Relaxed structures from a DFT study of Zn on Al's site near the interface of amorphous Al2O3 on amorphous InGaZn4O7

They can include metastable forms and reference structures, such as a clean host or a free molecule. Learned potentials proposed many of the starting structures, and made any amorphous part.

A periodic cell (Al51Ga11In11O155Zn45, net moment 1 μB), relaxed in HSE06:
273
Lattice="11 0 0 0 11 0 0 0 25.5228" pbc="T T T"
Zn 3.539 4.402 0.002
Zn 0.54 1.375 0.171
O 5.514 3.937 0.166
O 8.488 7.724 0.18
Al 10.681 4.56 0.327
Zn 5.009 8.636 0.348
Zn 2.213 7.04 0.397
Ga 6.6 0.492 0.482
Zn 10.436 7.752 0.622
O 6.941 9.724 0.589
In 7.526 5.798 0.666
O 3.126 8.884 0.709
Zn 8.584 2.283 1.406
O 2.977 5.613 1.395
O 5.96 7.198 1.405
O 3.918 1.847 1.646
O 10.407 1.543 1.799
O 6.823 1.355 2.089
O 7.749 3.959 2.066
O 10.852 4.43 2.114
In 7.695 8.428 2.109
In 5.693 3.194 2.25
O 0.871 7.527 2.198
Zn 4.428 6.512 2.372
O 8.621 6.558 2.531
Zn 2.359 8.903 2.542
Zn 1.368 5.635 2.571
Zn 10.679 10.833 2.671
O 9.517 9.313 2.937
Ga 3.045 0.961 3.02
O 1.656 10.681 3.013
Zn 0.305 2.748 3.169
O 4.847 4.867 3.303
In 8.933 4.811 3.628
Zn 10.505 7.703 3.614
O 3.772 7.924 3.604
O 6.945 9.585 3.63
O 4.372 0.016 3.841
Zn 6.286 0.641 3.849
O 2.167 2.431 3.794
O 5.522 2.541 4.35
Zn 5.276 8.932 4.419
O 1.959 5.447 4.458
In 3.435 3.84 4.645
Ga 8.637 10.01 4.571
O 10.26 0.17 4.719
O 10.201 3.386 4.7
Zn 5.76 5.696 4.819
O 0.913 8.408 4.932
O 9.949 6.297 5.023
Zn 1.035 10.369 5.04
Zn 2.59 7.32 5.063
O 7.667 0.427 5.337
O 7.579 5.001 5.279
O 6.348 7.353 5.535
Zn 4.222 0.432 5.736
In 0.382 4.828 5.74
O 8.928 8.632 5.762
Zn 9.415 1.538 5.909
Ga 8.126 6.861 5.892
O 4.644 4.629 6.086
O 2.358 0.174 6.208
In 6.438 3.208 6.178
O 5.107 9.73 6.183
In 10.729 7.957 6.641
O 1.796 3.564 6.676
O 3.237 7.718 6.844
Zn 6.632 10.811 6.898
O 5.347 1.451 6.999
Zn 1.51 1.642 7.036
O 8.181 2.436 7.142
Zn 5.287 8.107 7.192
O 0.559 6.148 7.426
Zn 2.712 9.566 7.467
O 10.692 1.445 7.596
O 8.741 6.931 7.72
O 0.738 9.353 7.698
Zn 4.698 5.12 7.968
O 6.268 4.045 8.19
Zn 2.312 6.801 8.252
Zn 9.706 2.849 8.537
Ga 1.98 3.828 8.525
O 5.624 6.767 8.518
O 6.795 9.715 8.472
Zn 4.242 1.171 8.572
Zn 0.038 10.835 8.679
Zn 7.008 2.366 8.803
Zn 7.331 5.636 8.817
O 2.567 2.114 8.899
O 3.831 10.294 8.904
Zn 10.279 5.715 8.973
O 3.125 5.118 9.105
In 8.334 8.541 9.12
O 8.81 4.473 9.33
O 0.417 3.992 9.443
O 9.511 10.133 9.75
O 5.69 1.415 9.928
O 2.438 7.702 9.906
O 8.583 2.048 10.086
Zn 5.741 10.274 10.109
O 10.502 7.109 10.293
O 1.19 10.978 10.282
O 7.565 7.115 10.404
Zn 5.547 7.3 10.373
In 2.874 9.621 10.679
Ga 8.596 0.396 10.872
In 2.167 1.7 10.985
Ga 8.446 3.683 11.099
Ga 1.135 7.263 11.087
Zn 3.495 5.12 11.204
O 4.8 8.869 11.23
O 6.63 3.897 11.348
Ga 5.424 2.482 11.39
Zn 0.426 4.396 11.4
Zn 10.806 9.974 11.41
O 7.184 10.45 11.424
O 3.725 3.195 11.506
Zn 9.015 6.976 11.716
O 3.507 0.324 11.82
O 9.613 4.934 11.842
O 4.971 6.158 11.919
O 1.735 5.759 12.065
O 1.229 8.821 12.059
O 9.84 0.443 12.214
O 0.765 2.658 12.196
O 9.44 8.665 12.66
Zn 6.494 5.315 12.754
O 8.484 2.637 12.889
Zn 4.771 7.863 12.955
Zn 7.778 9.589 13.036
O 5.647 1.656 13.14
Ga 10.217 1.996 13.167
Al 4.144 0.553 13.416
O 8.008 6.264 13.61
Zn 0.06 8.583 13.694
Zn 9.655 5.284 13.789
O 3.034 7.54 13.849
Al 2.032 6.076 14.015
Ga 7.142 2.443 14.115
Zn 1.607 2.714 14.146
Zn 4.337 3.27 14.065
O 6.351 8.35 14.104
O 2.756 4.442 14.239
O 0.237 6.674 14.206
O 3.208 1.669 14.294
O 6.221 4.096 14.318
O 4.264 10.009 14.336
O 10.539 3.738 14.386
O 0.208 1.284 14.513
O 7.27 10.645 14.617
Al 2.918 8.922 14.911
O 1.292 9.64 14.89
Al 7.561 7.334 14.974
Al 5.83 9.799 15.261
Al 0.384 10.981 15.571
O 7.843 1.903 15.764
O 9.015 7.842 15.857
Al 8.162 0.194 15.995
Al 5.91 4.793 16.04
O 4.358 5.718 16.022
O 1.826 6.012 15.971
Al 0.186 6.682 16.017
O 9.758 10.418 16.003
O 4.641 3.293 16.121
Al 10.761 3.778 16.101
Al 2.986 4.468 16.149
O 6.822 6.397 16.245
O 1.498 3.29 16.264
O 5.403 0.203 16.532
O 10.09 5.417 16.549
O 3.228 8.385 16.543
O 6.392 8.933 16.702
O 7.446 4.191 16.92
O 0.298 8.141 17.025
Al 9.71 8.945 17.006
O 0.855 0.642 17.131
Al 4.891 1.821 17.068
O 9.899 2.861 17.259
Al 3.542 6.507 17.428
Al 7.983 2.585 17.507
Al 8.531 5.439 17.507
Al 1.706 2.118 17.579
O 7.794 0.006 17.733
Al 1.895 8.623 17.672
O 3.336 1.638 17.817
Al 6.418 7.5 17.799
O 3.066 4.752 17.952
Al 6.105 10.3 17.997
O 6.204 2.425 18.156
O 1.813 10.233 18.348
O 5.042 6.567 18.441
O 7.798 6.662 18.573
O 2.44 7.286 18.616
O 9.563 9.471 18.709
O 1.12 2.975 18.984
O 8.762 1.954 19.093
Al 10.186 3.126 19.103
O 9.178 4.637 19.055
O 5.96 8.841 19.053
Al 8.924 0.185 19.241
O 5.35 0.261 19.341
Zn 3.533 0.838 19.549
Al 2.535 4.248 19.551
Al 5.811 3.078 19.723
O 6.477 4.696 20.037
O 1.132 5.391 20.035
Al 1.082 10.326 19.956
O 3.969 3.007 20.122
Al 8.213 5.68 20.142
Al 5.221 5.933 20.075
O 0.788 8.577 20.173
Al 10.046 8.575 20.15
O 10.636 0.353 20.251
Al 2.029 7.054 20.327
O 9.389 7.047 20.489
O 3.606 5.522 20.608
Al 5.062 8.652 20.555
O 7.852 10.794 20.605
O 2.303 0.161 20.831
Al 6.214 0.353 20.919
O 10.484 3.124 20.93
O 3.36 8.284 20.953
O 5.998 2.104 21.19
O 5.885 7.16 21.17
Al 0.538 4.468 21.395
O 5.346 9.98 21.637
Al 10.72 1.531 21.665
O 9.609 9.222 21.741
Al 4.358 2.611 21.879
O 2.149 3.845 21.966
O 8.378 5.585 22.005
O 1.827 6.664 22.114
Al 9.05 7.328 22.219
Al 8.47 10.492 22.286
Al 3.269 5.338 22.479
Al 2.284 0.262 22.61
O 9.255 1.158 22.564
O 3.924 1.113 22.679
Al 3.001 8.063 22.742
O 1.083 1.694 22.822
O 4.713 4.078 22.821
O 6.848 0.335 22.96
O 10.767 4.862 22.955
O 7.635 7.975 22.986
O 4.224 6.804 23.132
Al 5.988 7.219 23.056
O 0.963 10.126 23.116
Al 8.94 4.629 23.343
O 7.552 3.408 23.393
O 10.395 7.479 23.37
O 3.339 9.788 23.435
Al 5.054 10.525 23.351
Al 7.883 1.687 23.539
Al 1.645 3.283 23.701
Al 0.822 6.372 23.675
Al 10.541 9.272 23.677
Al 6.041 4.238 24
O 2.269 5.088 24.049
O 8.906 9.967 23.991
O 5.758 8.842 24.09
O 6.562 5.889 24.18
O 1.92 7.845 24.199
Al 7.637 8.87 24.578
O 3.024 2.738 24.694
Al 1.942 9.6 24.841
O 5.024 0.423 25.024
O 0.395 3.171 25.045
O 9.066 4.742 25.128
O 7.96 1.488 25.26
O 2.118 0.334 25.411
O 0.194 9.376 25.41
Al 3.579 1.331 25.507
O 0.362 6.121 25.456

A periodic cell (Al51Ga11In11O155Zn45, charge -1), relaxed in HSE06:
273
Lattice="11 0 0 0 11 0 0 0 25.5228" pbc="T T T"
Zn 3.551 4.41 0.01
Zn 0.538 1.369 0.152
O 5.522 3.933 0.168
O 8.476 7.718 0.184
Al 10.669 4.57 0.346
Zn 4.996 8.647 0.334
Zn 2.221 7.024 0.378
Ga 6.605 0.489 0.483
Zn 10.428 7.753 0.612
O 6.936 9.72 0.596
In 7.506 5.795 0.654
O 3.115 8.871 0.713
Zn 8.588 2.281 1.408
O 2.972 5.615 1.408
O 5.946 7.201 1.4
O 3.929 1.834 1.656
O 10.41 1.54 1.803
O 6.829 1.351 2.095
O 7.748 3.953 2.069
O 10.835 4.443 2.135
In 7.684 8.423 2.11
In 5.692 3.188 2.248
O 0.855 7.53 2.204
Zn 4.424 6.517 2.374
O 8.6 6.558 2.538
Zn 2.345 8.896 2.539
Zn 1.361 5.646 2.574
Zn 10.679 10.83 2.671
O 9.507 9.317 2.938
Ga 3.04 0.957 3.022
O 1.653 10.677 3.021
Zn 0.301 2.748 3.168
O 4.848 4.869 3.303
In 8.93 4.811 3.626
Zn 10.492 7.706 3.617
O 3.765 7.925 3.61
O 6.937 9.581 3.635
O 4.37 0.014 3.845
Zn 6.282 0.638 3.847
O 2.164 2.434 3.789
O 5.514 2.54 4.352
Zn 5.263 8.938 4.424
O 1.955 5.451 4.46
In 3.43 3.845 4.642
Ga 8.632 10.013 4.569
O 10.256 0.171 4.72
O 10.198 3.383 4.705
Zn 5.754 5.706 4.819
O 0.905 8.407 4.933
O 9.941 6.294 5.022
Zn 2.584 7.324 5.069
Zn 1.028 10.367 5.055
O 7.662 0.429 5.337
O 7.572 5.003 5.276
O 6.345 7.357 5.546
Zn 4.223 0.447 5.736
In 0.377 4.832 5.741
O 8.926 8.632 5.755
Zn 9.416 1.549 5.906
Ga 8.123 6.861 5.894
O 4.638 4.636 6.082
O 2.36 0.188 6.204
In 6.435 3.215 6.174
O 5.096 9.739 6.184
In 10.722 7.966 6.646
O 1.799 3.573 6.669
O 3.242 7.725 6.845
Zn 6.627 10.816 6.897
O 5.347 1.458 7.003
Zn 1.511 1.651 7.039
O 8.178 2.447 7.135
Zn 5.303 8.127 7.211
O 0.555 6.161 7.418
Zn 2.721 9.574 7.466
O 10.689 1.46 7.589
O 8.742 6.938 7.72
O 0.74 9.385 7.663
Zn 4.691 5.131 7.966
O 6.262 4.055 8.181
Zn 2.312 6.804 8.247
Zn 9.704 2.864 8.535
Ga 1.979 3.837 8.522
O 5.618 6.771 8.529
O 6.772 9.686 8.451
Zn 4.239 1.185 8.58
Zn 0.042 10.848 8.675
Zn 7.003 2.384 8.8
Zn 7.321 5.642 8.831
O 2.558 2.119 8.888
O 3.831 10.304 8.908
Zn 10.268 5.731 8.971
O 3.12 5.129 9.1
In 8.325 8.541 9.133
O 8.803 4.484 9.33
O 0.406 4.012 9.418
O 9.504 10.142 9.712
O 5.694 1.422 9.925
O 2.412 7.724 9.887
O 8.569 2.062 10.07
Zn 5.717 10.267 10.097
O 10.486 7.129 10.287
O 1.185 10.989 10.277
O 7.56 7.114 10.412
Zn 5.542 7.298 10.389
In 2.862 9.628 10.687
Ga 8.575 0.397 10.829
In 2.164 1.709 10.991
Ga 8.442 3.694 11.105
Ga 1.121 7.28 11.084
Zn 3.49 5.126 11.233
O 4.785 8.866 11.231
O 6.624 3.916 11.337
Ga 5.423 2.494 11.389
Zn 0.423 4.42 11.384
Zn 10.792 9.986 11.414
O 7.188 10.414 11.379
O 3.722 3.2 11.462
Zn 9.01 6.99 11.737
O 3.516 0.331 11.807
O 9.612 4.948 11.841
O 4.972 6.164 11.936
O 1.226 8.839 12.048
O 1.73 5.778 12.051
O 9.809 0.461 12.163
O 0.75 2.684 12.155
O 9.452 8.69 12.652
Zn 6.502 5.325 12.768
O 8.48 2.653 12.878
Zn 4.775 7.878 12.974
Zn 7.785 9.613 13.03
O 5.657 1.658 13.123
Ga 10.213 2.002 13.126
Al 4.15 0.558 13.408
O 8.027 6.282 13.606
Zn 0.068 8.626 13.715
Zn 9.679 5.3 13.797
O 3.034 7.559 13.85
Al 2.037 6.091 14.031
Ga 7.146 2.441 14.119
Zn 4.346 3.278 14.092
O 6.379 8.374 14.088
Zn 1.592 2.71 14.162
O 2.758 4.449 14.215
O 0.242 6.7 14.205
O 3.214 1.689 14.258
O 6.232 4.099 14.313
O 4.269 10.015 14.333
O 0.237 1.243 14.388
O 10.542 3.743 14.396
O 7.263 10.683 14.597
Al 2.91 8.937 14.929
O 1.299 9.668 14.88
Al 7.583 7.352 14.979
Al 5.839 9.815 15.256
Al 0.391 0.042 15.582
O 7.847 1.914 15.767
O 9.059 7.831 15.862
O 9.747 10.408 15.936
Al 8.173 0.202 15.983
Al 5.918 4.805 16.041
O 4.35 5.704 16
O 1.829 6.023 15.955
Al 0.2 6.732 16.027
O 4.668 3.282 16.124
Al 10.79 3.805 16.112
Al 2.982 4.459 16.141
O 1.514 3.299 16.248
O 6.773 6.426 16.2
O 5.416 0.202 16.53
O 3.253 8.372 16.548
O 10.138 5.448 16.58
O 6.428 8.934 16.684
O 7.452 4.22 16.932
O 0.353 8.195 17.035
Al 9.752 8.975 16.989
O 0.787 0.691 17.079
Al 4.898 1.818 17.099
O 9.85 2.956 17.257
Al 3.543 6.496 17.413
Al 1.677 2.049 17.542
Al 7.992 2.599 17.512
Al 8.608 5.387 17.558
O 7.817 0 17.722
Al 1.967 8.636 17.735
O 3.337 1.654 17.826
Al 6.431 7.474 17.771
O 3.077 4.75 17.927
Al 6.143 10.277 17.978
O 6.223 2.431 18.174
O 5.048 6.553 18.428
O 7.805 6.625 18.544
O 2.427 7.221 18.612
O 2.127 10.079 18.621
O 9.569 9.456 18.702
O 1.113 2.979 18.935
O 5.974 8.818 19.041
O 8.811 1.928 19.078
Al 10.218 3.109 19.1
O 9.196 4.623 19.119
Al 8.962 0.168 19.237
O 5.349 0.234 19.288
Zn 3.44 0.413 19.316
Al 2.53 4.209 19.495
Al 5.766 3.095 19.724
O 3.967 3.107 20.111
O 6.472 4.704 20.056
O 1.143 5.337 20.057
Al 5.205 5.935 20.073
Al 1.151 10.24 20.052
Al 8.187 5.674 20.155
O 0.763 8.502 20.245
Al 10.033 8.576 20.161
O 10.657 0.271 20.285
Al 2.051 7.001 20.332
O 9.315 7.072 20.489
Al 5.065 8.651 20.547
O 3.583 5.572 20.62
O 7.846 10.801 20.594
O 2.283 0.227 20.905
Al 6.193 0.36 20.863
O 10.527 3.063 20.935
O 3.36 8.29 20.962
O 5.942 2.088 21.172
O 5.881 7.16 21.174
Al 0.57 4.403 21.409
O 5.336 10 21.618
Al 10.748 1.473 21.677
Al 4.28 2.612 21.842
O 9.591 9.214 21.766
O 2.181 3.801 22.015
O 8.392 5.57 22.022
O 1.83 6.643 22.129
Al 9.037 7.319 22.226
Al 8.45 10.493 22.282
Al 3.273 5.333 22.486
O 9.256 1.144 22.566
Al 2.285 0.282 22.656
O 3.919 1.135 22.746
Al 2.997 8.062 22.741
O 4.704 4.067 22.82
O 1.057 1.69 22.904
O 6.844 0.332 22.976
O 10.788 4.823 22.964
O 7.626 7.957 23.001
O 4.219 6.805 23.149
Al 5.977 7.215 23.059
O 0.956 10.122 23.129
Al 8.957 4.606 23.345
Al 5.048 10.552 23.338
O 7.558 3.397 23.396
O 10.388 7.463 23.373
O 3.338 9.787 23.447
Al 7.887 1.676 23.541
Al 1.636 3.288 23.741
Al 0.821 6.363 23.672
Al 10.523 9.266 23.663
Al 6.036 4.223 23.984
O 8.892 9.963 23.998
O 2.272 5.094 24.073
O 5.754 8.849 24.086
O 6.543 5.877 24.181
O 1.91 7.846 24.198
Al 7.625 8.868 24.578
O 3.002 2.746 24.748
Al 1.928 9.593 24.838
O 5.026 0.414 25.042
O 0.387 3.18 25.087
O 9.061 4.743 25.133
O 7.967 1.486 25.267
O 2.12 0.323 25.42
O 0.179 9.376 25.41
Al 3.581 1.325 25.511
O 0.358 6.122 25.463

A periodic cell (Al51Ga11In11O155Zn45, charge -1), relaxed in HSE06:
273
Lattice="11 0 0 0 11 0 0 0 25.5228" pbc="T T T"
Al 3.607 1.327 0.034
Zn 0.54 1.331 0.12
Zn 3.582 4.377 0.053
O 5.525 3.871 0.173
O 8.546 7.755 0.185
Zn 2.275 6.922 0.297
Zn 5.072 8.643 0.344
Al 10.672 4.599 0.358
Ga 6.636 0.491 0.486
Zn 10.508 7.884 0.465
O 6.976 9.719 0.572
In 7.552 5.824 0.654
O 3.182 8.809 0.759
Zn 8.621 2.279 1.418
O 2.994 5.605 1.433
O 5.99 7.205 1.409
O 3.962 1.837 1.695
O 10.441 1.548 1.813
O 6.865 1.345 2.101
O 7.776 3.961 2.064
O 10.846 4.491 2.144
O 0.844 7.592 2.128
In 7.731 8.445 2.106
In 5.725 3.183 2.259
Zn 4.457 6.523 2.377
Zn 1.359 5.712 2.57
O 8.616 6.577 2.559
Zn 2.355 8.878 2.587
Zn 10.717 10.885 2.763
O 9.529 9.356 2.937
Ga 3.055 0.951 3.047
O 1.681 10.667 3.049
Zn 0.331 2.784 3.146
O 4.878 4.87 3.301
In 8.942 4.816 3.63
Zn 10.481 7.702 3.566
O 3.789 7.912 3.621
O 6.953 9.579 3.633
Zn 6.303 0.634 3.849
O 2.178 2.442 3.792
O 4.396 0.008 3.853
O 5.541 2.538 4.358
O 1.963 5.46 4.445
Zn 5.283 8.938 4.436
In 3.444 3.856 4.626
Ga 8.642 10.011 4.579
O 10.214 3.382 4.694
O 10.277 0.16 4.766
Zn 5.764 5.711 4.827
O 0.919 8.379 4.89
O 9.959 6.294 5.019
Zn 2.604 7.314 5.081
Zn 1.029 10.331 5.15
O 7.676 0.425 5.346
O 7.584 5.007 5.28
O 6.351 7.36 5.557
Zn 4.255 0.461 5.739
In 0.39 4.829 5.734
O 8.932 8.621 5.75
Zn 9.431 1.554 5.918
Ga 8.128 6.858 5.897
O 4.641 4.638 6.079
O 2.399 0.212 6.208
In 6.449 3.217 6.177
O 5.104 9.741 6.194
In 10.734 7.946 6.615
O 1.809 3.583 6.673
O 3.252 7.732 6.848
Zn 6.642 10.811 6.907
O 5.372 1.458 7.02
Zn 1.524 1.661 7.036
O 8.19 2.452 7.137
Zn 5.329 8.136 7.231
O 0.565 6.161 7.414
O 0.738 9.45 7.535
Zn 2.75 9.582 7.465
O 10.704 1.475 7.593
O 8.748 6.928 7.72
Zn 4.692 5.124 7.965
O 6.264 4.051 8.18
Zn 2.328 6.791 8.237
O 6.776 9.656 8.447
Zn 9.708 2.866 8.542
Ga 1.98 3.838 8.528
O 5.612 6.762 8.536
Zn 4.243 1.189 8.585
Zn 0.049 10.845 8.659
Zn 7.001 2.379 8.801
Zn 7.317 5.637 8.838
O 2.562 2.122 8.893
O 3.841 10.306 8.917
Zn 10.262 5.729 8.961
O 3.124 5.129 9.105
In 8.34 8.528 9.144
O 8.8 4.48 9.336
O 0.405 4.019 9.42
O 9.514 10.14 9.696
O 5.697 1.413 9.932
O 2.376 7.748 9.854
O 8.567 2.056 10.068
Zn 5.715 10.253 10.093
O 10.468 7.134 10.269
O 1.186 10.981 10.264
O 7.553 7.102 10.412
Zn 5.54 7.288 10.399
In 2.861 9.624 10.693
Ga 8.578 0.388 10.821
In 2.159 1.702 10.993
Ga 8.435 3.688 11.109
Ga 1.108 7.277 11.064
Zn 3.484 5.115 11.244
O 4.776 8.856 11.235
O 6.615 3.912 11.334
Ga 5.42 2.484 11.395
Zn 0.419 4.418 11.388
Zn 10.795 9.985 11.412
O 7.198 10.388 11.361
O 3.718 3.192 11.465
Zn 8.999 6.974 11.738
O 3.506 0.324 11.814
O 9.608 4.945 11.843
O 4.959 6.161 11.943
O 1.724 5.785 12.042
O 1.221 8.827 12.039
O 9.81 0.458 12.156
O 0.743 2.68 12.154
O 9.444 8.679 12.635
Zn 6.49 5.319 12.768
O 8.467 2.645 12.873
Zn 4.754 7.874 12.986
Zn 7.776 9.598 13.027
O 5.652 1.643 13.124
Ga 10.201 2.001 13.126
Al 4.139 0.547 13.417
O 8.016 6.273 13.601
Zn 0.051 8.597 13.701
Zn 9.669 5.296 13.803
O 3.027 7.556 13.882
Al 2.03 6.09 14.042
Ga 7.135 2.437 14.12
Zn 4.337 3.272 14.094
O 6.366 8.364 14.085
Zn 1.581 2.701 14.165
O 2.75 4.449 14.214
O 0.234 6.681 14.216
O 3.206 1.688 14.255
O 6.219 4.093 14.31
O 4.249 10.004 14.345
O 0.221 1.241 14.391
O 10.522 3.734 14.396
O 7.257 10.663 14.594
O 1.269 9.643 14.845
Al 7.567 7.339 14.976
Al 2.884 8.933 14.965
Al 5.827 9.806 15.255
Al 0.382 0.014 15.556
O 7.83 1.905 15.764
O 9.046 7.827 15.841
O 9.735 10.412 15.94
Al 8.156 0.197 15.984
Al 5.907 4.798 16.044
O 4.339 5.708 16.007
O 1.828 6.023 15.966
Al 0.198 6.724 16.043
O 4.666 3.28 16.127
Al 10.776 3.788 16.113
Al 2.978 4.453 16.14
O 1.503 3.286 16.234
O 6.762 6.414 16.2
O 5.412 0.2 16.514
O 10.135 5.433 16.594
O 3.189 8.41 16.607
O 6.39 8.916 16.689
O 7.447 4.199 16.927
O 0.882 0.601 17.042
Al 9.733 8.967 16.974
Al 4.897 1.809 17.103
O 0.331 8.188 17.051
O 9.851 2.914 17.251
Al 3.507 6.504 17.414
Al 1.667 2.016 17.513
Al 7.984 2.575 17.522
Al 8.602 5.354 17.566
O 7.791 0 17.718
O 3.331 1.662 17.81
Al 6.414 7.457 17.78
Al 1.91 8.65 17.834
O 3.064 4.746 17.918
Al 6.121 10.263 17.971
O 6.211 2.428 18.19
O 5.018 6.556 18.439
O 7.779 6.58 18.542
O 2.392 7.187 18.633
O 9.492 9.407 18.678
O 2.04 10.01 18.847
O 1.099 2.957 18.897
O 8.806 1.899 19.078
Al 10.219 3.056 19.11
O 9.181 4.567 19.125
O 5.969 8.812 19.058
Al 8.96 0.137 19.249
O 5.279 0.216 19.249
Zn 3.347 0.39 19.269
Al 2.502 4.169 19.453
Al 5.727 3.102 19.729
O 3.934 3.133 20.107
O 6.445 4.704 20.073
O 1.148 5.262 20.095
Al 5.183 5.947 20.088
Al 9.99 8.504 20.096
Al 8.165 5.618 20.155
O 10.606 0.203 20.288
Al 2.014 6.954 20.349
O 0.703 8.369 20.273
Al 1.151 10.143 20.407
O 9.282 7.002 20.467
Al 5.035 8.666 20.557
O 7.782 10.819 20.576
O 3.573 5.588 20.656
Al 6.126 0.367 20.802
O 2.27 0.449 20.889
O 10.578 2.968 20.948
O 3.316 8.325 20.986
O 5.881 2.078 21.166
O 5.846 7.178 21.198
Al 0.595 4.308 21.436
O 5.285 10.032 21.623
Al 10.783 1.364 21.7
O 9.473 9.154 21.681
Al 4.212 2.624 21.845
O 8.379 5.53 22.032
O 2.207 3.73 22.084
O 1.838 6.612 22.153
Al 9.008 7.291 22.196
Al 8.409 10.496 22.238
Al 3.283 5.326 22.514
O 0.857 10.111 22.466
Al 2.297 0.316 22.632
O 9.247 1.123 22.553
Al 2.974 8.059 22.742
O 3.925 1.149 22.801
O 4.703 4.066 22.835
O 6.84 0.32 23.019
O 1.029 1.632 23.05
O 10.799 4.781 22.97
O 7.622 7.892 23.046
Al 5.959 7.211 23.085
O 4.202 6.819 23.183
Al 8.965 4.574 23.346
O 10.412 7.466 23.293
O 7.562 3.375 23.417
Al 10.578 9.286 23.42
Al 5.051 10.591 23.351
O 3.242 9.831 23.482
Al 7.902 1.653 23.553
Al 0.803 6.347 23.648
Al 1.633 3.276 23.808
O 8.939 9.938 23.919
Al 6.039 4.202 23.999
O 2.282 5.096 24.112
O 5.739 8.874 24.066
O 6.509 5.866 24.225
O 1.911 7.868 24.201
Al 7.676 8.878 24.555
O 2.993 2.734 24.806
Al 2.091 9.552 24.991
O 5.037 0.402 25.079
O 0.389 3.189 25.144
O 9.071 4.755 25.128
O 0.272 9.508 25.139
O 8.015 1.467 25.279
O 0.348 6.152 25.434
O 2.165 0.297 25.501
